Relaxed crystal structures

UTc2 (R-3m), relaxed in r2SCAN:
{"group": "R-3m", "cell": {"a": 5.671, "c": 11.509}, "sites": [["U", "6c", 0, 0, 0.3766], ["Tc", "3a", 0, 0, 0], ["Tc", "9d", 0.5, 0, 0.5]]}

NbV2 (Fd-3m), relaxed in PBE:
{"group": "Fd-3m", "origin": 2, "cell": {"a": 7.153}, "sites": [["Nb", "8a", 0.125, 0.125, 0.125], ["V", "16d", 0.5, 0.5, 0.5]]}
